Relaxed structures: Na(110) on TaN(10−11) (ε-TaN structure)

The metal film is strained to fit the substrate, and the learned potential PET-MAD placed it. DFT then relaxed the substrate's upper half and the film's two nearest planes, with the rest of the film rigid.

The strained film alone (36 Na atoms), relaxed in r2SCAN+rVV10:
36
Lattice="-3.6825 -4.6691 0 16.421 -9.3381 0 0 0 31.0487" pbc="T T F"
Na 12.775 -13.276 16.537
Na 9.469 -10.614 16.531
Na 13.012 -9.624 16.549
Na 6.142 -8.142 16.506
Na -0.37 -6.394 16.522
Na 2.97 -5.428 16.514
Na 6.455 -4.435 16.526
Na 9.649 -7.094 16.552
Na -0.16 -2.838 16.56
Na 11.108 -11.969 19.5
Na 14.573 -10.936 19.537
Na 7.84 -9.374 19.504
Na 11.322 -8.342 19.516
Na 4.6 -6.78 19.498
Na 8.055 -5.751 19.519
Na -2.071 -5.231 19.508
Na 1.388 -4.18 19.545
Na 4.828 -3.142 19.506
Na 12.709 -13.287 22.579
Na 9.469 -10.693 22.579
Na 12.93 -9.655 22.579
Na 6.229 -8.099 22.579
Na 9.69 -7.061 22.579
Na 2.989 -5.505 22.579
Na 6.45 -4.467 22.579
Na -0.251 -2.911 22.579
Na 3.21 -1.873 22.579
Na 11.089 -11.989 25.555
Na 14.55 -10.952 25.555
Na 7.849 -9.396 25.555
Na 11.31 -8.358 25.555
Na 4.609 -6.802 25.555
Na 8.07 -5.764 25.555
Na -2.092 -5.245 25.555
Na 1.369 -4.208 25.555
Na 4.83 -3.17 25.555

The substrate's slab alone (48 N and 48 Ta atoms), relaxed in r2SCAN+rVV10:
96
Lattice="-3.6825 -4.6691 0 16.421 -9.3381 0 0 0 31.0487" pbc="T T F"
N 12.594 -12.288 5.5
N 4.383 -7.619 5.5
N 10.33 -7.619 5.5
N 2.119 -2.95 5.5
Ta 10.709 -12.15 6.058
Ta 2.498 -7.481 6.058
Ta 8.444 -7.481 6.058
Ta 0.234 -2.812 6.058
N 6.807 -8.893 6.328
N 12.754 -8.893 6.328
N -1.403 -4.224 6.328
N 4.543 -4.224 6.328
Ta 7.552 -10.759 6.385
Ta 13.498 -10.759 6.385
Ta -0.659 -6.09 6.385
Ta 5.288 -6.09 6.385
Ta 4.743 -9.269 6.712
Ta 10.69 -9.269 6.712
Ta -3.467 -4.6 6.712
Ta 2.479 -4.6 6.712
N 9.376 -10.986 7.314
N 1.165 -6.317 7.314
N 7.112 -6.317 7.314
N -1.099 -1.648 7.314
N 11.289 -12.959 7.854
N 3.079 -8.29 7.854
N 9.025 -8.29 7.854
N 0.815 -3.621 7.854
Ta 6.928 -8.174 8.383
Ta 12.874 -8.174 8.383
Ta -1.283 -3.505 8.383
Ta 4.664 -3.505 8.383
Ta 12.169 -11.386 8.793
N 5.325 -9.565 8.791
N 11.272 -9.565 8.791
Ta 3.958 -6.717 8.793
Ta 9.905 -6.717 8.793
N -2.885 -4.896 8.791
N 3.061 -4.896 8.791
Ta 1.694 -2.048 8.793
Ta 9.197 -9.961 9.193
Ta 15.143 -9.961 9.193
Ta 0.986 -5.292 9.193
Ta 6.933 -5.292 9.193
N 13.944 -11.672 9.752
N 5.734 -7.003 9.752
N 11.68 -7.003 9.752
N 3.47 -2.334 9.752
N 7.594 -8.984 10.275
N 13.541 -8.984 10.275
N -0.616 -4.315 10.275
N 5.33 -4.315 10.275
Ta 5.509 -8.867 10.835
Ta 11.456 -8.867 10.835
Ta -2.702 -4.198 10.835
Ta 3.245 -4.198 10.835
Ta 10.734 -12.083 11.234
N 9.859 -10.251 11.237
Ta 2.523 -7.414 11.234
Ta 8.47 -7.414 11.234
N 1.648 -5.582 11.237
N 7.595 -5.582 11.237
Ta 0.259 -2.745 11.234
N -0.616 -0.912 11.237
Ta 7.775 -10.647 11.644
Ta 13.721 -10.647 11.644
Ta -0.436 -5.978 11.644
Ta 5.511 -5.978 11.644
N 12.514 -12.366 12.174
N 4.304 -7.697 12.174
N 10.25 -7.697 12.174
N 2.039 -3.028 12.174
N 6.203 -9.643 12.714
N 12.149 -9.643 12.714
N -2.008 -4.974 12.714
N 3.939 -4.974 12.714
Ta 9.988 -9.612 13.316
Ta 15.934 -9.612 13.316
Ta 1.777 -4.943 13.316
Ta 7.724 -4.943 13.316
Ta 7.154 -8.07 13.642
Ta 13.1 -8.07 13.642
Ta -1.057 -3.401 13.642
Ta 4.89 -3.401 13.642
N 8.414 -10.998 13.7
N 14.361 -10.998 13.7
N 0.204 -6.329 13.7
N 6.15 -6.329 13.7
Ta 12.238 -11.41 13.97
Ta 4.028 -6.741 13.97
Ta 9.974 -6.741 13.97
Ta 1.764 -2.072 13.97
N 11.179 -12.975 14.527
N 2.969 -8.306 14.527
N 8.915 -8.306 14.527
N 0.705 -3.637 14.527

The strained film alone (36 Na atoms), relaxed in r2SCAN+rVV10:
36
Lattice="-3.6825 -4.6691 0 16.421 -9.3381 0 0 0 31.0487" pbc="T T F"
Na 12.134 -12.941 16.638
Na 8.894 -10.347 16.638
Na 12.355 -9.309 16.638
Na 5.654 -7.753 16.638
Na 9.115 -6.715 16.638
Na 2.414 -5.159 16.638
Na 5.875 -4.122 16.638
Na -0.826 -2.565 16.638
Na 2.635 -1.528 16.638
Na 10.514 -11.644 19.614
Na 13.975 -10.606 19.614
Na 7.274 -9.05 19.614
Na 10.735 -8.012 19.614
Na 4.034 -6.456 19.614
Na 7.495 -5.419 19.614
Na -2.667 -4.9 19.614
Na 0.794 -3.862 19.614
Na 4.255 -2.825 19.614
Na 12.134 -12.941 22.59
Na 8.894 -10.347 22.59
Na 12.355 -9.309 22.59
Na 5.654 -7.753 22.59
Na 9.115 -6.715 22.59
Na 2.414 -5.159 22.59
Na 5.875 -4.122 22.59
Na -0.826 -2.565 22.59
Na 2.635 -1.528 22.59
Na 10.514 -11.644 25.567
Na 13.975 -10.606 25.567
Na 7.274 -9.05 25.567
Na 10.735 -8.012 25.567
Na 4.034 -6.456 25.567
Na 7.495 -5.419 25.567
Na -2.667 -4.9 25.567
Na 0.794 -3.862 25.567
Na 4.255 -2.825 25.567
